Relaxed structures from a DFT study of Al(CH3)3 adsorbed on Al-terminated θ-CuAl2(001) precovered with 2.2 acac per nm²

They can include metastable forms and reference structures, such as a clean host or a free molecule. Learned potentials proposed many of the starting structures, and made any amorphous part.

A slab (Al81C23Cu30H37O8), relaxed in rev-vdW-DF2 with the first 60 atoms held:
179
Lattice="13.5152 0 0 0 13.5152 0 0 0 27.5" pbc="T T F"
Al 2.275 0.068 6
Al 5.474 0.428 6
Al 13.447 2.275 6
Al 3.131 2.635 6
Al 7.681 2.771 6
Al 10.88 3.131 6
Al 5.338 4.978 6
Al 8.537 5.338 6
Al 13.087 5.474 6
Al 2.771 5.834 6
Al 10.744 7.681 6
Al 0.428 8.041 6
Al 4.978 8.177 6
Al 8.177 8.537 6
Al 2.635 10.384 6
Al 5.834 10.744 6
Al 10.384 10.88 6
Al 0.068 11.24 6
Al 8.041 13.087 6
Al 11.24 13.447 6
Cu 0 0 7.218
Cu 9.461 1.352 7.218
Cu 5.406 2.703 7.218
Cu 1.352 4.055 7.218
Cu 10.812 5.406 7.218
Cu 6.758 6.758 7.218
Cu 2.703 8.109 7.218
Cu 12.164 9.461 7.218
Cu 8.109 10.812 7.218
Cu 4.055 12.164 7.218
Al 3.987 0.924 8.435
Al 7.186 1.284 8.435
Al 11.736 1.419 8.435
Al 1.419 1.779 8.435
Al 9.393 3.627 8.435
Al 12.591 3.987 8.435
Al 3.627 4.122 8.435
Al 6.826 4.482 8.435
Al 1.284 6.33 8.435
Al 4.482 6.69 8.435
Al 9.033 6.826 8.435
Al 12.232 7.186 8.435
Al 6.69 9.033 8.435
Al 9.889 9.393 8.435
Al 0.924 9.529 8.435
Al 4.122 9.889 8.435
Al 12.096 11.736 8.435
Al 1.779 12.096 8.435
Al 6.33 12.232 8.435
Al 9.529 12.591 8.435
Cu 0 0 9.653
Cu 9.461 1.352 9.653
Cu 5.406 2.703 9.653
Cu 1.352 4.055 9.653
Cu 10.812 5.406 9.653
Cu 6.758 6.758 9.653
Cu 2.703 8.109 9.653
Cu 12.164 9.461 9.653
Cu 8.109 10.812 9.653
Cu 4.055 12.164 9.653
Al 2.842 5.821 10.712
Al 10.716 7.692 10.746
Al 8.184 8.524 10.736
Al 8.541 5.272 10.766
Al 13.147 5.576 10.758
Al 2.618 10.387 10.793
Al 10.429 10.948 10.757
Al 8.02 13.086 10.795
Al 2.229 0.027 10.919
Al 5.449 0.418 10.877
Al 13.477 2.22 10.896
Al 3.127 2.589 10.871
Al 7.696 2.73 10.865
Al 10.886 3.106 10.875
Al 5.34 4.965 10.89
Al 0.492 8.113 10.909
Al 4.993 8.194 10.927
Al 5.811 10.734 10.923
Al 0.078 11.237 10.94
Al 11.278 13.491 10.887
Cu 9.539 1.34 12.141
Cu 1.364 4.001 12.136
Cu 10.85 5.399 12.086
Cu 6.746 6.753 12.1
Cu 2.748 8.116 12.118
Cu 12.204 9.431 12.068
Cu 8.097 10.797 12.093
Cu 4.027 12.161 12.109
Cu 5.418 2.691 12.247
Cu 13.487 13.459 12.25
Al 12.594 3.902 12.918
Al 7.266 1.052 13.045
Al 7.063 4.469 13.016
Al 9.071 6.803 13.023
Al 12.226 7.186 13.016
Al 9.928 9.35 12.989
Al 9.658 12.487 13.01
Al 1.514 6.243 13.072
Al 3.977 0.835 13.232
Al 3.595 4.19 13.211
Al 3.962 9.96 13.233
Al 1.468 1.698 13.304
Al 4.482 6.697 13.281
Al 7.167 8.865 13.253
Al 6.335 12.138 13.313
Al 9.483 3.573 13.354
Al 0.957 9.438 13.44
Al 12.143 11.536 13.401
Al 1.817 12.008 13.361
Al 11.683 1.1 13.55
O 0.126 6.832 14.182
O 11.978 2.85 14.294
Al 5.188 2.627 14.836
O 5.859 11.41 14.843
C 5.205 10.154 14.94
C 10.728 3.355 15.005
H 11.422 5.433 15.023
O 4.946 7.156 15.015
C 0.423 8.136 14.981
O 12.645 10.78 14.98
O 11.284 0.375 15.141
O 1.115 2 15.066
O 1.773 12.684 15.076
H 4.259 13.232 15.106
C 6.289 9.105 15.203
H 2.635 4.087 15.295
C 4.426 0.756 15.444
H 2.409 7.383 15.539
C 6.009 7.757 15.476
C 3.692 3.904 15.557
H 7.273 6.049 15.648
C 12.657 8.504 15.644
C 11.048 4.665 15.714
C 12.106 9.75 15.652
H 7.123 9.525 15.79
H 10.109 10.533 15.787
H 4.141 4.856 15.875
H 7.454 2.171 16.028
C 10.265 2.357 15.999
C 1.458 7.692 16.006
H 3.545 11.011 16.033
H 5.321 0.615 16.078
H 3.563 1.012 16.077
C 10.531 1.029 16.055
C 6.651 2.916 16.145
H 7.121 3.908 16.104
H 10.121 5.057 16.164
C 4.292 10.218 16.167
C 0.805 1.703 16.277
C 6.949 6.903 16.269
H 12.19 7.744 16.287
H 3.776 9.263 16.339
C 1.24 12.737 16.25
H 3.611 3.248 16.448
C 10.871 10.072 16.441
H 1.175 10.601 16.415
H 11.787 4.532 16.522
H 1.07 6.842 16.6
H 7.828 7.458 16.619
H 0.613 3.806 16.68
H 1.679 8.512 16.702
H 9.351 12.873 16.696
C 0.808 0.416 16.832
H 9.626 2.768 16.784
H 10.448 9.178 16.917
C 9.992 0.143 17.135
H 6.41 6.482 17.135
H 4.9 10.466 17.059
C 1.169 11.478 17.069
C 0.378 2.846 17.155
H 6.218 2.788 17.155
H 11.102 10.82 17.216
H 12.8 2.78 17.297
H 2.045 11.425 17.737
H 0.266 11.466 17.693
H 10.817 13.146 17.658
H 0.446 0.345 17.859
H 9.403 0.71 17.867
H 0.848 2.79 18.147

A slab (Al81C23Cu30H37O8), relaxed in rev-vdW-DF2 with the first 60 atoms held:
179
Lattice="13.5152 0 0 0 13.5152 0 0 0 27.5" pbc="T T F"
Al 2.275 0.068 6
Al 5.474 0.428 6
Al 13.447 2.275 6
Al 3.131 2.635 6
Al 7.681 2.771 6
Al 10.88 3.131 6
Al 5.338 4.978 6
Al 8.537 5.338 6
Al 13.087 5.474 6
Al 2.771 5.834 6
Al 10.744 7.681 6
Al 0.428 8.041 6
Al 4.978 8.177 6
Al 8.177 8.537 6
Al 2.635 10.384 6
Al 5.834 10.744 6
Al 10.384 10.88 6
Al 0.068 11.24 6
Al 8.041 13.087 6
Al 11.24 13.447 6
Cu 0 0 7.218
Cu 9.461 1.352 7.218
Cu 5.406 2.703 7.218
Cu 1.352 4.055 7.218
Cu 10.812 5.406 7.218
Cu 6.758 6.758 7.218
Cu 2.703 8.109 7.218
Cu 12.164 9.461 7.218
Cu 8.109 10.812 7.218
Cu 4.055 12.164 7.218
Al 3.987 0.924 8.435
Al 7.186 1.284 8.435
Al 11.736 1.419 8.435
Al 1.419 1.779 8.435
Al 9.393 3.627 8.435
Al 12.591 3.987 8.435
Al 3.627 4.122 8.435
Al 6.826 4.482 8.435
Al 1.284 6.33 8.435
Al 4.482 6.69 8.435
Al 9.033 6.826 8.435
Al 12.232 7.186 8.435
Al 6.69 9.033 8.435
Al 9.889 9.393 8.435
Al 0.924 9.529 8.435
Al 4.122 9.889 8.435
Al 12.096 11.736 8.435
Al 1.779 12.096 8.435
Al 6.33 12.232 8.435
Al 9.529 12.591 8.435
Cu 0 0 9.653
Cu 9.461 1.352 9.653
Cu 5.406 2.703 9.653
Cu 1.352 4.055 9.653
Cu 10.812 5.406 9.653
Cu 6.758 6.758 9.653
Cu 2.703 8.109 9.653
Cu 12.164 9.461 9.653
Cu 8.109 10.812 9.653
Cu 4.055 12.164 9.653
Al 2.281 0.064 10.77
Al 5.5 0.405 10.812
Al 3.108 2.612 10.817
Al 7.705 2.797 10.816
Al 5.313 5.003 10.813
Al 8.532 5.346 10.773
Al 2.763 5.83 10.774
Al 10.626 7.69 10.773
Al 0.417 7.92 10.77
Al 10.393 10.997 10.774
Al 0.182 11.233 10.769
Al 8.049 13.091 10.774
Al 11.27 0.054 10.919
Al 13.441 2.273 10.932
Al 10.885 3.134 10.931
Al 13.055 5.351 10.919
Al 4.975 8.183 10.929
Al 8.055 8.568 10.918
Al 2.752 10.355 10.91
Al 5.838 10.74 10.928
Cu 9.433 1.385 12.078
Cu 5.406 2.703 12.115
Cu 1.379 4.021 12.079
Cu 6.721 6.733 12.08
Cu 4.089 12.192 12.076
Cu 0.012 0.009 12.181
Cu 10.798 5.398 12.182
Cu 2.708 8.093 12.18
Cu 12.16 9.46 12.179
Cu 8.103 10.826 12.183
Al 12.39 7.134 12.944
Al 9.836 9.232 12.946
Al 0.971 9.69 12.931
Al 11.94 11.786 12.944
Al 3.856 0.997 13.019
Al 7.107 1.146 13.015
Al 3.706 4.261 13.017
Al 6.955 4.41 13.017
Al 1.669 6.145 13.296
Al 8.85 6.437 13.29
Al 1.956 12.481 13.282
Al 9.145 12.773 13.293
Al 11.65 1.451 13.392
Al 1.329 1.847 13.391
Al 9.484 3.559 13.391
Al 12.676 3.956 13.393
Al 4.555 6.791 13.4
Al 6.665 8.956 13.39
Al 4.158 9.968 13.356
Al 6.259 12.133 13.398
O 0.093 6.523 14.224
O 9.22 8.011 14.22
O 1.594 10.901 14.219
O 10.722 12.4 14.223
C 2.906 10.476 14.932
C 11.144 0.192 14.964
O 0.858 2.522 15.005
O 9.95 2.884 15.008
C 13.182 5.215 14.964
O 5.208 7.248 15.03
C 7.915 8.441 14.965
O 5.607 11.676 15.025
H 2.035 8.497 15.334
H 11.21 6.064 15.386
H 8.771 10.409 15.382
H 13.119 12.868 15.387
C 9.92 0.618 15.7
C 9.42 1.886 15.731
C 1.384 3.517 15.736
C 0.886 4.786 15.705
C 6.216 6.721 15.744
C 7.484 7.221 15.704
C 3.333 11.681 15.698
C 4.599 12.184 15.747
H 7.435 2.665 15.928
C 12.077 5.636 15.919
C 2.509 9.342 15.863
C 8.346 9.543 15.918
C 12.249 13.289 15.92
H 5.376 0.647 16.006
H 3.371 2.745 15.951
H 5.415 4.747 15.966
H 3.433 8.932 16.312
H 1.318 5.509 16.412
H 8.216 6.778 16.396
H 2.597 12.11 16.394
H 9.48 13.403 16.395
H 12.602 0.659 16.472
H 11.72 4.752 16.47
H 7.469 9.9 16.48
C 8.242 2.273 16.574
C 2.553 3.125 16.59
C 5.836 5.549 16.599
H 12.442 6.383 16.648
H 9.099 9.175 16.639
H 1.799 9.69 16.64
H 11.887 12.539 16.647
C 4.973 13.341 16.625
H 4.118 0.196 17.205
H 7.858 1.426 17.156
H 2.923 3.968 17.188
H 6.693 5.155 17.159
H 2.265 2.3 17.262
H 8.524 3.089 17.259
H 5.045 5.842 17.308
H 5.778 13.039 17.317
H 2.889 6.736 17.874
H 5.646 8.581 17.867
H 5.38 10.338 17.907
C 5.178 9.396 18.442
H 1.386 7.321 18.625
C 2.484 7.326 18.713
Al 3.248 9.144 18.74
H 1.115 10.612 19.038
H 2.573 11.634 19.03
H 5.714 9.459 19.405
C 2.166 10.667 19.365
H 2.734 6.773 19.635
H 2.147 10.695 20.469

A slab (Al81C23Cu30H37O8), relaxed in rev-vdW-DF2 with the first 60 atoms held:
179
Lattice="13.5152 0 0 0 13.5152 0 0 0 27.5" pbc="T T F"
Al 2.275 0.068 6
Al 5.474 0.428 6
Al 13.447 2.275 6
Al 3.131 2.635 6
Al 7.681 2.771 6
Al 10.88 3.131 6
Al 5.338 4.978 6
Al 8.537 5.338 6
Al 13.087 5.474 6
Al 2.771 5.834 6
Al 10.744 7.681 6
Al 0.428 8.041 6
Al 4.978 8.177 6
Al 8.177 8.537 6
Al 2.635 10.384 6
Al 5.834 10.744 6
Al 10.384 10.88 6
Al 0.068 11.24 6
Al 8.041 13.087 6
Al 11.24 13.447 6
Cu 0 0 7.218
Cu 9.461 1.352 7.218
Cu 5.406 2.703 7.218
Cu 1.352 4.055 7.218
Cu 10.812 5.406 7.218
Cu 6.758 6.758 7.218
Cu 2.703 8.109 7.218
Cu 12.164 9.461 7.218
Cu 8.109 10.812 7.218
Cu 4.055 12.164 7.218
Al 3.987 0.924 8.435
Al 7.186 1.284 8.435
Al 11.736 1.419 8.435
Al 1.419 1.779 8.435
Al 9.393 3.627 8.435
Al 12.591 3.987 8.435
Al 3.627 4.122 8.435
Al 6.826 4.482 8.435
Al 1.284 6.33 8.435
Al 4.482 6.69 8.435
Al 9.033 6.826 8.435
Al 12.232 7.186 8.435
Al 6.69 9.033 8.435
Al 9.889 9.393 8.435
Al 0.924 9.529 8.435
Al 4.122 9.889 8.435
Al 12.096 11.736 8.435
Al 1.779 12.096 8.435
Al 6.33 12.232 8.435
Al 9.529 12.591 8.435
Cu 0 0 9.653
Cu 9.461 1.352 9.653
Cu 5.406 2.703 9.653
Cu 1.352 4.055 9.653
Cu 10.812 5.406 9.653
Cu 6.758 6.758 9.653
Cu 2.703 8.109 9.653
Cu 12.164 9.461 9.653
Cu 8.109 10.812 9.653
Cu 4.055 12.164 9.653
Al 13.132 5.574 10.744
Al 2.861 5.824 10.716
Al 10.663 7.706 10.71
Al 8.529 5.283 10.766
Al 8.109 8.551 10.834
Al 2.625 10.375 10.778
Al 5.812 10.719 10.803
Al 10.435 10.956 10.762
Al 8.014 13.078 10.769
Al 2.244 0.033 10.887
Al 11.27 0 10.894
Al 5.424 0.414 10.864
Al 13.477 2.229 10.892
Al 3.136 2.584 10.888
Al 7.69 2.735 10.936
Al 10.873 3.096 10.886
Al 5.392 4.982 10.855
Al 0.479 8.12 10.912
Al 4.975 8.195 10.892
Al 0.08 11.243 10.915
Cu 1.396 4.004 12.147
Cu 10.848 5.376 12.06
Cu 6.752 6.858 12.14
Cu 2.708 8.096 12.108
Cu 12.204 9.442 12.052
Cu 8.152 10.782 12.066
Cu 4.001 12.107 12.147
Cu 9.486 1.337 12.176
Cu 13.477 13.488 12.241
Cu 5.431 2.685 12.29
Al 12.606 3.9 12.905
Al 7.171 0.833 13.038
Al 1.373 6.265 13.019
Al 9.097 6.768 13.038
Al 12.141 7.199 12.988
Al 9.947 9.311 12.986
Al 9.633 12.497 13.022
Al 3.712 4.422 13.054
Al 7.029 4.55 13.057
Al 4.021 0.82 13.264
Al 1.502 1.712 13.288
Al 12.105 11.589 13.33
Al 6.221 11.808 13.255
Al 9.466 3.606 13.35
Al 4.561 6.927 13.352
Al 3.401 10.028 13.402
Al 1.764 12.185 13.385
Al 7.248 8.943 13.546
Al 11.656 1.109 13.569
Al 0.714 9.538 13.617
O 0.003 6.813 14.19
O 6.039 10.187 14.241
O 11.969 2.868 14.285
O 12.866 10.664 14.813
Al 5.152 2.662 14.924
C 4.794 9.689 14.885
C 10.726 3.385 14.997
H 11.446 5.455 14.999
C 0.343 8.06 15.024
O 1.113 1.954 15.051
O 11.312 0.405 15.188
O 7.325 8.092 15.211
C 4.953 8.202 15.238
O 1.793 12.65 15.156
H 3.918 13.317 15.183
H 2.73 3.909 15.416
C 4.452 0.721 15.477
H 2.249 7.115 15.486
C 12.206 9.795 15.641
C 11.049 4.702 15.693
C 6.188 7.691 15.697
C 12.628 8.51 15.729
H 10.335 10.84 15.731
H 7.51 1.913 15.82
C 3.76 3.853 15.803
H 4.101 7.859 15.835
H 5.405 0.372 15.905
C 10.279 2.4 16.009
H 4.121 4.879 15.957
C 1.386 7.561 16.01
H 4.468 11.54 16.001
C 10.56 1.078 16.092
C 6.778 2.699 16.07
H 7.329 3.651 16.059
H 10.118 5.113 16.119
H 6.71 5.683 16.208
C 4.631 10.468 16.185
H 3.807 1.127 16.276
C 0.8 1.708 16.268
C 1.274 12.753 16.334
H 12.121 7.835 16.431
C 11.066 10.369 16.411
H 11.771 4.574 16.517
H 0.581 3.82 16.588
H 1.757 8.385 16.639
H 1.204 10.623 16.574
C 6.284 6.577 16.693
H 0.961 6.786 16.677
H 3.765 10.088 16.747
H 9.635 2.818 16.786
H 3.685 3.375 16.802
H 5.532 10.356 16.818
H 9.415 12.921 16.804
C 0.817 0.438 16.872
H 10.559 9.595 17.002
H 6.439 2.517 17.108
C 0.36 2.877 17.102
H 5.318 6.322 17.142
H 11.425 11.168 17.078
C 10.036 0.225 17.207
C 1.276 11.521 17.198
H 12.784 2.799 17.252
H 6.99 6.877 17.483
H 2.223 11.474 17.76
H 10.867 13.272 17.761
H 0.459 0.401 17.903
H 9.43 0.812 17.909
H 0.453 11.536 17.925
H 0.837 2.866 18.093

A slab (Al81C23Cu30H37O8), relaxed in rev-vdW-DF2 with the first 60 atoms held:
179
Lattice="13.5152 0 0 0 13.5152 0 0 0 27.5" pbc="T T F"
Al 2.275 0.068 6
Al 5.474 0.428 6
Al 13.447 2.275 6
Al 3.131 2.635 6
Al 7.681 2.771 6
Al 10.88 3.131 6
Al 5.338 4.978 6
Al 8.537 5.338 6
Al 13.087 5.474 6
Al 2.771 5.834 6
Al 10.744 7.681 6
Al 0.428 8.041 6
Al 4.978 8.177 6
Al 8.177 8.537 6
Al 2.635 10.384 6
Al 5.834 10.744 6
Al 10.384 10.88 6
Al 0.068 11.24 6
Al 8.041 13.087 6
Al 11.24 13.447 6
Cu 0 0 7.218
Cu 9.461 1.352 7.218
Cu 5.406 2.703 7.218
Cu 1.352 4.055 7.218
Cu 10.812 5.406 7.218
Cu 6.758 6.758 7.218
Cu 2.703 8.109 7.218
Cu 12.164 9.461 7.218
Cu 8.109 10.812 7.218
Cu 4.055 12.164 7.218
Al 3.987 0.924 8.435
Al 7.186 1.284 8.435
Al 11.736 1.419 8.435
Al 1.419 1.779 8.435
Al 9.393 3.627 8.435
Al 12.591 3.987 8.435
Al 3.627 4.122 8.435
Al 6.826 4.482 8.435
Al 1.284 6.33 8.435
Al 4.482 6.69 8.435
Al 9.033 6.826 8.435
Al 12.232 7.186 8.435
Al 6.69 9.033 8.435
Al 9.889 9.393 8.435
Al 0.924 9.529 8.435
Al 4.122 9.889 8.435
Al 12.096 11.736 8.435
Al 1.779 12.096 8.435
Al 6.33 12.232 8.435
Al 9.529 12.591 8.435
Cu 0 0 9.653
Cu 9.461 1.352 9.653
Cu 5.406 2.703 9.653
Cu 1.352 4.055 9.653
Cu 10.812 5.406 9.653
Cu 6.758 6.758 9.653
Cu 2.703 8.109 9.653
Cu 12.164 9.461 9.653
Cu 8.109 10.812 9.653
Cu 4.055 12.164 9.653
Al 2.277 0.054 10.776
Al 5.499 0.403 10.81
Al 3.103 2.604 10.818
Al 7.705 2.801 10.815
Al 5.321 5.005 10.805
Al 8.535 5.35 10.777
Al 2.772 5.83 10.753
Al 10.633 7.688 10.779
Al 0.42 7.919 10.773
Al 10.394 10.999 10.768
Al 0.184 11.23 10.772
Al 8.05 13.091 10.777
Al 11.271 0.054 10.92
Al 13.44 2.27 10.933
Al 10.885 3.134 10.932
Al 13.054 5.344 10.924
Al 4.981 8.189 10.922
Al 8.061 8.57 10.915
Al 2.756 10.356 10.916
Al 5.839 10.742 10.932
Cu 9.43 1.384 12.075
Cu 5.399 2.708 12.114
Cu 1.375 4.016 12.086
Cu 6.724 6.739 12.078
Cu 4.088 12.188 12.078
Cu 0.012 0.004 12.185
Cu 10.798 5.402 12.186
Cu 2.72 8.107 12.174
Cu 12.168 9.452 12.181
Cu 8.104 10.832 12.182
Al 9.841 9.241 12.941
Al 0.976 9.685 12.945
Al 11.937 11.779 12.941
Al 3.858 0.992 13.013
Al 7.101 1.153 13.011
Al 3.711 4.295 12.98
Al 6.949 4.414 13.017
Al 12.411 7.126 12.952
Al 1.674 6.167 13.248
Al 8.847 6.445 13.297
Al 1.964 12.484 13.303
Al 9.137 12.782 13.305
Al 11.644 1.449 13.398
Al 1.331 1.838 13.389
Al 9.473 3.559 13.385
Al 12.659 3.958 13.407
Al 4.564 6.813 13.401
Al 6.669 8.962 13.384
Al 4.155 9.974 13.395
Al 6.258 12.143 13.395
O 0.129 6.496 14.229
O 9.227 8.025 14.218
O 1.587 10.903 14.222
O 10.72 12.389 14.216
C 11.128 0.181 14.961
O 0.885 2.527 15.01
O 9.924 2.864 14.997
C 13.143 5.219 14.991
O 5.222 7.235 15.034
C 7.921 8.45 14.96
C 2.893 10.477 14.966
O 5.583 11.675 15.011
H 11.238 6.243 15.27
H 2.049 8.502 15.381
H 8.764 10.424 15.381
H 13.106 12.876 15.407
H 3.515 3.259 15.508
C 9.891 0.598 15.681
C 9.389 1.866 15.713
C 1.417 3.538 15.709
C 6.235 6.72 15.745
C 7.5 7.227 15.699
C 3.318 11.698 15.707
C 4.585 12.199 15.739
C 0.818 4.768 15.78
H 7.418 2.677 15.929
C 12.02 5.743 15.867
C 2.472 9.369 15.917
C 8.341 9.556 15.914
C 12.224 13.285 15.93
H 5.334 0.68 15.952
H 5.504 4.721 15.961
C 2.76 3.267 16.321
H 11.536 4.91 16.392
H 1.301 5.524 16.414
H 8.237 6.792 16.391
H 2.59 12.13 16.41
H 9.454 13.383 16.38
H 12.558 0.654 16.496
H 3.355 9.013 16.47
H 7.456 9.91 16.466
C 8.217 2.253 16.563
C 5.872 5.543 16.6
H 12.396 6.466 16.614
H 9.09 9.193 16.641
H 1.721 9.73 16.644
H 11.861 12.527 16.648
C 4.971 13.37 16.592
H 2.791 2.276 16.79
H 3.051 4.038 17.046
H 7.819 1.401 17.127
H 4.13 0.213 17.201
H 11.432 2.817 17.219
H 6.725 5.184 17.189
H 8.522 3.044 17.268
H 5.047 5.813 17.279
H 5.806 13.092 17.256
H 1.069 1.129 17.852
C 11.669 3.173 18.234
H 11.051 4.063 18.429
Al 0.085 3.459 18.513
C 1.113 1.784 18.738
H 11.333 2.377 18.923
H 0.241 6.035 18.89
H 2.171 1.927 19.007
H 1.858 5.305 19.029
C 0.789 5.149 19.247
H 0.642 1.218 19.561
H 0.696 5.14 20.348

A slab (Al81C23Cu30H37O8), relaxed in rev-vdW-DF2 with the first 60 atoms held:
179
Lattice="13.5152 0 0 0 13.5152 0 0 0 27.5" pbc="T T F"
Al 2.275 0.068 6
Al 5.474 0.428 6
Al 13.447 2.275 6
Al 3.131 2.635 6
Al 7.681 2.771 6
Al 10.88 3.131 6
Al 5.338 4.978 6
Al 8.537 5.338 6
Al 13.087 5.474 6
Al 2.771 5.834 6
Al 10.744 7.681 6
Al 0.428 8.041 6
Al 4.978 8.177 6
Al 8.177 8.537 6
Al 2.635 10.384 6
Al 5.834 10.744 6
Al 10.384 10.88 6
Al 0.068 11.24 6
Al 8.041 13.087 6
Al 11.24 13.447 6
Cu 0 0 7.218
Cu 9.461 1.352 7.218
Cu 5.406 2.703 7.218
Cu 1.352 4.055 7.218
Cu 10.812 5.406 7.218
Cu 6.758 6.758 7.218
Cu 2.703 8.109 7.218
Cu 12.164 9.461 7.218
Cu 8.109 10.812 7.218
Cu 4.055 12.164 7.218
Al 3.987 0.924 8.435
Al 7.186 1.284 8.435
Al 11.736 1.419 8.435
Al 1.419 1.779 8.435
Al 9.393 3.627 8.435
Al 12.591 3.987 8.435
Al 3.627 4.122 8.435
Al 6.826 4.482 8.435
Al 1.284 6.33 8.435
Al 4.482 6.69 8.435
Al 9.033 6.826 8.435
Al 12.232 7.186 8.435
Al 6.69 9.033 8.435
Al 9.889 9.393 8.435
Al 0.924 9.529 8.435
Al 4.122 9.889 8.435
Al 12.096 11.736 8.435
Al 1.779 12.096 8.435
Al 6.33 12.232 8.435
Al 9.529 12.591 8.435
Cu 0 0 9.653
Cu 9.461 1.352 9.653
Cu 5.406 2.703 9.653
Cu 1.352 4.055 9.653
Cu 10.812 5.406 9.653
Cu 6.758 6.758 9.653
Cu 2.703 8.109 9.653
Cu 12.164 9.461 9.653
Cu 8.109 10.812 9.653
Cu 4.055 12.164 9.653
Al 2.279 0.06 10.773
Al 5.5 0.404 10.815
Al 3.107 2.609 10.813
Al 7.705 2.797 10.814
Al 5.313 5.002 10.814
Al 8.533 5.347 10.775
Al 2.764 5.829 10.773
Al 10.628 7.692 10.776
Al 0.419 7.927 10.772
Al 10.395 10.996 10.777
Al 0.181 11.231 10.776
Al 8.048 13.093 10.773
Al 11.27 0.048 10.919
Al 13.441 2.271 10.927
Al 10.886 3.136 10.929
Al 13.058 5.358 10.913
Al 4.974 8.183 10.93
Al 8.058 8.568 10.917
Al 2.751 10.354 10.917
Al 5.837 10.739 10.929
Cu 9.436 1.389 12.077
Cu 5.407 2.703 12.115
Cu 1.378 4.019 12.076
Cu 6.721 6.731 12.077
Cu 4.089 12.19 12.075
Cu 0.013 0.003 12.182
Cu 10.797 5.404 12.185
Cu 2.706 8.096 12.182
Cu 12.161 9.46 12.178
Cu 8.103 10.828 12.181
Al 12.397 7.133 12.942
Al 3.853 0.997 13.013
Al 7.115 1.153 13.017
Al 3.7 4.253 13.015
Al 6.959 4.409 13.016
Al 9.834 9.24 12.951
Al 0.971 9.684 12.952
Al 11.941 11.782 12.96
Al 1.669 6.147 13.291
Al 8.848 6.449 13.294
Al 1.961 12.476 13.29
Al 9.152 12.773 13.287
Al 11.657 1.451 13.378
Al 1.323 1.843 13.386
Al 9.487 3.562 13.391
Al 12.67 3.954 13.362
Al 4.545 6.783 13.388
Al 6.655 8.953 13.375
Al 4.152 9.972 13.379
Al 6.264 12.142 13.386
O 0.091 6.507 14.235
O 9.214 8.024 14.232
O 1.593 10.902 14.229
O 10.722 12.413 14.232
C 13.196 5.188 14.95
C 11.146 0.213 14.961
O 0.879 2.483 15.02
O 9.953 2.914 15.018
O 5.196 7.243 15.012
C 7.893 8.442 14.958
C 2.911 10.487 14.959
O 5.606 11.683 15.01
H 11.249 6.087 15.426
H 2.059 8.521 15.408
H 8.729 10.416 15.397
H 13.117 12.879 15.392
H 11.529 8.947 15.591
C 9.927 0.644 15.702
C 9.429 1.912 15.74
C 1.4 3.49 15.734
C 0.903 4.758 15.688
C 6.198 6.72 15.734
C 7.466 7.219 15.694
C 3.336 11.713 15.691
C 4.604 12.211 15.729
H 5.385 0.679 15.937
C 12.091 5.569 15.916
C 2.514 9.384 15.926
C 8.282 9.553 15.92
C 12.258 13.331 15.918
H 3.386 2.722 15.957
H 7.447 2.695 15.956
H 5.422 4.737 15.956
H 12.972 9.829 16.132
H 12.627 0.718 16.431
H 11.693 4.668 16.407
H 1.34 5.491 16.382
H 8.194 6.784 16.393
H 3.415 9.018 16.442
H 7.374 9.915 16.429
H 2.604 12.152 16.385
H 9.487 13.427 16.396
C 12.006 9.42 16.468
C 8.258 2.298 16.594
C 2.572 3.115 16.592
C 5.815 5.551 16.591
C 4.99 13.385 16.578
H 12.509 6.221 16.715
H 8.996 9.196 16.681
H 1.8 9.753 16.683
H 11.358 10.272 16.735
H 11.899 12.612 16.676
H 4.141 0.254 17.159
H 7.876 1.451 17.176
H 2.947 3.967 17.173
H 6.663 5.175 17.177
H 2.287 2.302 17.28
H 8.546 3.111 17.28
H 5 5.841 17.275
H 5.803 13.1 17.265
Al 12.153 8.122 17.94
H 9.897 6.875 18.007
H 1.187 7.616 17.953
C 0.395 7.674 18.715
C 10.503 7.416 18.754
H 9.859 8.223 19.143
H 0.382 6.723 19.27
H 0.709 8.457 19.43
H 10.699 6.72 19.584
